Relaxed structures: P63/mmc AgCoO2(0001) on Pnnm OsSb2(010)

8 cells of AgCoO2(0001) on 3 of OsSb2(010), with [1-210] along [100]; the film is strained by +4.3% and −2.1% in the plane and −0.1% along its normal. The learned potential PET-MAD placed the film on the substrate, for up to three pairs of terminations. DFT then relaxed up to 6 Å on each side of the interface, with the rest of the substrate held and the rest of the film rigid, and the same atoms of each slab alone.

The interface (32 Ag, 32 Co, 64 O, 21 Os and 42 Sb atoms), relaxed in r2SCAN+rVV10:
191
Lattice="0 5.95 0 -9.6767 0 0 0 0 60.48" pbc="T T F"
Sb -8.068 4.148 6.614
Sb -4.842 4.148 6.614
Sb -1.617 4.148 6.614
Os -6.453 5.864 7.85
Os -3.227 5.864 7.85
Os -0.002 5.864 7.85
Sb -8.066 1.901 8.569
Sb -4.84 1.901 8.569
Sb -1.615 1.901 8.569
Sb -6.453 4.85 10.145
Sb -3.227 4.85 10.145
Sb -0.002 4.85 10.145
Os -8.067 2.957 11.048
Os -4.841 2.957 11.048
Os -1.616 2.957 11.048
Sb -6.451 1.079 12.002
Sb -3.226 1.079 12.002
Sb 0 1.079 12.002
Sb -8.064 4.054 13.457
Sb -4.838 4.054 13.457
Sb -1.613 4.054 13.457
Os -6.451 0 14.405
Os -3.226 0 14.405
Os 0 0 14.405
Sb -8.064 1.896 15.354
Sb -4.838 1.896 15.354
Sb -1.613 1.896 15.354
Sb -6.451 4.871 16.809
Sb -3.226 4.871 16.809
Sb 0 4.871 16.809
Os -8.064 2.975 17.757
Os -4.838 2.975 17.757
Os -1.613 2.975 17.757
Sb -6.451 1.079 18.705
Sb -3.226 1.079 18.705
Sb 0 1.079 18.705
Sb -8.064 4.054 20.16
Sb -4.838 4.054 20.16
Sb -1.613 4.054 20.16
Os -6.451 0 21.108
Os -3.226 0 21.108
Os 0 0 21.108
Sb -8.064 1.896 22.057
Sb -4.838 1.896 22.057
Sb -1.613 1.896 22.057
Sb -6.451 4.871 23.512
Sb -3.226 4.871 23.512
Sb 0 4.871 23.512
Os -8.085 2.98 24.442
Os -4.836 3.008 24.49
Os -1.601 2.981 24.457
Sb -6.482 1.101 25.376
Sb -3.189 1.095 25.399
Sb -0.009 1.083 25.426
Sb -8.135 4.046 26.841
Sb -1.562 3.993 26.929
Sb -4.831 4.34 26.859
Os -6.765 0.079 27.723
Os -2.895 0.1 27.774
Os -0.022 0.055 27.852
Sb -4.834 1.838 28.318
Sb -8.135 2.016 28.836
Sb -1.571 1.955 29.129
Ag -4.871 5.477 29.846
Ag -1.473 5.071 30.036
Ag -8.143 5.271 30.078
Ag -6.103 2.958 30.363
O -2.225 1.318 31.941
O -2.226 4.318 31.948
O -9.485 5.751 31.937
O -7.068 1.318 31.977
O -9.488 2.813 31.971
O -4.665 2.82 31.998
O -7.071 4.296 31.97
O -4.657 5.766 31.983
Co -5.44 1.319 32.919
Co -0.605 1.333 32.863
Co -7.876 2.794 32.907
Co -3.003 2.801 32.86
Co -5.426 4.306 32.943
Co -0.592 4.281 32.896
Co -7.858 5.795 32.918
Co -3.003 5.79 32.89
O -8.653 1.317 33.845
O -3.781 1.329 33.841
O -1.386 2.799 33.832
O -1.373 5.791 33.838
O -6.226 2.804 33.867
O -8.645 4.292 33.856
O -3.78 4.295 33.853
O -6.221 5.793 33.867
Ag -8.642 1.321 35.948
Ag -3.804 1.321 35.948
Ag -6.223 2.808 35.948
Ag -1.385 2.808 35.948
Ag -8.642 4.296 35.948
Ag -3.804 4.296 35.948
Ag -6.223 5.783 35.948
Ag -1.385 5.783 35.948
O -8.633 1.321 38.052
O -3.795 1.321 38.052
O -6.214 2.809 38.052
O -1.375 2.809 38.052
O -8.633 4.296 38.052
O -3.795 4.296 38.052
O -6.214 5.784 38.052
O -1.375 5.784 38.052
Co -5.432 1.321 39.005
Co -0.594 1.321 39.005
Co -7.852 2.809 39.005
Co -3.013 2.809 39.005
Co -5.432 4.296 39.005
Co -0.594 4.296 39.005
Co -7.852 5.784 39.005
Co -3.013 5.784 39.005
O -7.07 1.32 39.957
O -2.232 1.32 39.957
O -9.489 2.808 39.957
O -4.651 2.808 39.957
O -7.07 4.295 39.957
O -2.232 4.295 39.957
O -9.489 5.783 39.957
O -4.651 5.783 39.957
Ag -7.058 1.322 42.061
Ag -2.22 1.322 42.061
Ag -9.478 2.809 42.061
Ag -4.639 2.809 42.061
Ag -7.058 4.297 42.061
Ag -2.22 4.297 42.061
Ag -9.478 5.784 42.061
Ag -4.639 5.784 42.061
O -7.069 1.322 44.165
O -2.231 1.322 44.165
O -9.488 2.809 44.165
O -4.65 2.809 44.165
O -7.069 4.297 44.165
O -2.231 4.297 44.165
O -9.488 5.785 44.165
O -4.65 5.785 44.165
Co -5.431 1.322 45.117
Co -0.593 1.322 45.117
Co -7.851 2.81 45.117
Co -3.012 2.81 45.117
Co -5.431 4.297 45.117
Co -0.593 4.297 45.117
Co -7.851 5.785 45.117
Co -3.012 5.785 45.117
O -8.633 1.322 46.07
O -3.795 1.322 46.07
O -6.214 2.81 46.07
O -1.375 2.81 46.07
O -8.633 4.297 46.07
O -3.795 4.297 46.07
O -6.214 5.785 46.07
O -1.375 5.785 46.07
Ag -8.642 1.321 48.174
Ag -3.804 1.321 48.174
Ag -6.223 2.808 48.174
Ag -1.385 2.808 48.174
Ag -8.642 4.296 48.174
Ag -3.804 4.296 48.174
Ag -6.223 5.783 48.174
Ag -1.385 5.783 48.174
O -8.647 1.305 50.282
O -3.788 1.341 50.269
O -6.207 2.828 50.269
O -1.389 2.792 50.282
O -8.627 4.316 50.269
O -3.808 4.28 50.282
O -6.228 5.767 50.282
O -1.369 5.803 50.269
Co -5.436 1.328 51.167
Co -0.602 1.314 51.242
Co -7.855 2.816 51.167
Co -3.022 2.801 51.242
Co -5.441 4.289 51.242
Co -0.598 4.303 51.167
Co -7.86 5.776 51.242
Co -3.017 5.79 51.167
O -7.065 1.337 52.135
O -2.241 1.307 52.145
O -9.484 2.824 52.135
O -4.66 2.795 52.145
O -7.08 4.282 52.145
O -2.227 4.312 52.135
O -9.499 5.769 52.145
O -4.646 5.799 52.135
Ag -5.374 1.463 53.838
Ag -7.793 2.951 53.838
Ag -0.535 4.439 53.838
Ag -2.954 5.926 53.838

The strained slab of P63/mmc AgCoO2(0001) alone (32 Ag, 32 Co and 64 O atoms), relaxed in r2SCAN+rVV10:
128
Lattice="0 5.95 0 -9.6767 0 0 0 0 38.4" pbc="T T F"
Ag -3.905 1.413 7.383
Ag -6.347 2.878 7.442
Ag -1.474 2.879 7.445
Ag -3.905 4.347 7.383
O -7.061 1.426 9.163
O -2.266 1.407 9.209
O -9.528 2.877 9.156
O -7.061 4.33 9.163
O -2.266 4.347 9.21
O -9.511 5.853 9.197
O -4.644 5.853 9.174
O -4.655 2.877 9.256
Co -5.468 1.384 10.14
Co -0.598 1.377 10.107
Co -7.877 2.878 10.1
Co -5.468 4.372 10.139
Co -0.598 4.378 10.107
Co -7.877 5.853 10.064
Co -3.031 5.853 10.139
Co -3.024 2.877 10.179
O -8.65 1.38 11.051
O -3.816 1.376 11.093
O -6.252 2.878 11.08
O -1.38 2.877 11.083
O -8.65 4.375 11.051
O -3.816 4.379 11.093
O -6.248 5.853 11.061
O -1.392 5.853 11.071
Ag -8.659 1.389 13.172
Ag -3.82 1.389 13.172
Ag -6.239 2.876 13.172
Ag -1.401 2.876 13.172
Ag -8.659 4.364 13.172
Ag -3.82 4.364 13.172
Ag -6.239 5.851 13.172
Ag -1.401 5.851 13.172
O -8.649 1.389 15.276
O -3.811 1.389 15.276
O -6.23 2.877 15.276
O -1.391 2.877 15.276
O -8.649 4.364 15.276
O -3.811 4.364 15.276
O -6.23 5.852 15.276
O -1.391 5.852 15.276
Co -5.449 1.389 16.229
Co -0.61 1.389 16.229
Co -7.868 2.877 16.229
Co -3.03 2.877 16.229
Co -5.449 4.364 16.229
Co -0.61 4.364 16.229
Co -7.868 5.852 16.229
Co -3.03 5.852 16.229
O -7.086 1.388 17.181
O -2.248 1.388 17.181
O -9.506 2.876 17.181
O -4.667 2.876 17.181
O -7.086 4.363 17.181
O -2.248 4.363 17.181
O -9.506 5.851 17.181
O -4.667 5.851 17.181
Ag -7.075 1.39 19.285
Ag -2.236 1.39 19.285
Ag -9.494 2.877 19.285
Ag -4.655 2.877 19.285
Ag -7.075 4.365 19.285
Ag -2.236 4.365 19.285
Ag -9.494 5.852 19.285
Ag -4.655 5.852 19.285
O -7.085 1.39 21.389
O -2.247 1.39 21.389
O -9.504 2.877 21.389
O -4.666 2.877 21.389
O -7.085 4.365 21.389
O -2.247 4.365 21.389
O -9.504 5.853 21.389
O -4.666 5.853 21.389
Co -5.448 1.39 22.341
Co -0.609 1.39 22.341
Co -7.867 2.878 22.341
Co -3.029 2.878 22.341
Co -5.448 4.365 22.341
Co -0.609 4.365 22.341
Co -7.867 5.853 22.341
Co -3.029 5.853 22.341
O -8.649 1.39 23.294
O -3.811 1.39 23.294
O -6.23 2.878 23.294
O -1.391 2.878 23.294
O -8.649 4.365 23.294
O -3.811 4.365 23.294
O -6.23 5.853 23.294
O -1.391 5.853 23.294
Ag -8.659 1.389 25.398
Ag -3.82 1.389 25.398
Ag -6.239 2.876 25.398
Ag -1.401 2.876 25.398
Ag -8.659 4.364 25.398
Ag -3.82 4.364 25.398
Ag -6.239 5.851 25.398
Ag -1.401 5.851 25.398
O -8.663 1.373 27.506
O -3.804 1.409 27.493
O -6.224 2.896 27.493
O -1.405 2.86 27.506
O -3.825 4.348 27.506
O -8.643 4.384 27.493
O -6.244 5.835 27.506
O -1.385 5.871 27.493
Co -5.452 1.396 28.391
Co -7.872 2.884 28.391
Co -0.614 4.371 28.391
Co -3.033 5.859 28.391
Co -0.619 1.382 28.466
Co -3.038 2.869 28.466
Co -5.457 4.357 28.466
Co -7.876 5.844 28.466
O -7.081 1.405 29.359
O -2.257 1.375 29.369
O -9.501 2.892 29.359
O -4.677 2.862 29.369
O -7.096 4.35 29.369
O -2.243 4.38 29.359
O -9.515 5.838 29.369
O -4.662 5.867 29.359
Ag -2.971 0.044 31.062
Ag -5.39 1.531 31.062
Ag -7.809 3.019 31.062
Ag -0.551 4.506 31.062
